Relaxed structures: I41/amd Sn(100) on Pm-3m ScPt(110)

5 cells of Sn(100) on 6 of ScPt(110), with [010] along [1-11]; the film is strained by +1.0% and −2.6% in the plane and +0.9% along its normal. The learned potential PET-MAD placed the film on the substrate, for up to three pairs of terminations. DFT then relaxed up to 6 Å on each side of the interface, with the rest of the substrate held and the rest of the film rigid, and the same atoms of each slab alone.

The strained slab of I41/amd Sn(100) alone (Sn40), relaxed in r2SCAN+rVV10:
40
Lattice="3.2821 4.6415 0 -13.1283 9.2831 0 0 0 22.4" pbc="T T F"
Sn 0.107 1.531 6.782
Sn -2.518 3.388 6.781
Sn 0.436 4.781 6.785
Sn -5.144 5.245 6.782
Sn -2.19 6.638 6.784
Sn -7.77 7.101 6.781
Sn -4.816 8.495 6.783
Sn -10.396 8.958 6.782
Sn -7.441 10.351 6.784
Sn -10.067 12.208 6.784
Sn 0.181 1.481 9.708
Sn -2.445 3.337 9.707
Sn 0.365 4.832 9.71
Sn -5.07 5.194 9.708
Sn -2.261 6.688 9.71
Sn -7.696 7.051 9.707
Sn -4.886 8.545 9.71
Sn -10.322 8.907 9.707
Sn -7.512 10.402 9.71
Sn -10.138 12.258 9.71
Sn -0.06 1.656 12.679
Sn -2.685 3.513 12.679
Sn 0.615 4.661 12.681
Sn -5.311 5.369 12.679
Sn -2.011 6.518 12.681
Sn -7.937 7.226 12.679
Sn -4.636 8.374 12.681
Sn -10.562 9.083 12.679
Sn -7.262 10.231 12.681
Sn -9.887 12.088 12.681
Sn 0.233 1.45 15.645
Sn -2.393 3.307 15.645
Sn 0.329 4.863 15.647
Sn -5.019 5.163 15.645
Sn -2.296 6.72 15.647
Sn -7.644 7.02 15.645
Sn -4.922 8.576 15.647
Sn -10.27 8.877 15.645
Sn -7.548 10.433 15.647
Sn -10.173 12.29 15.647
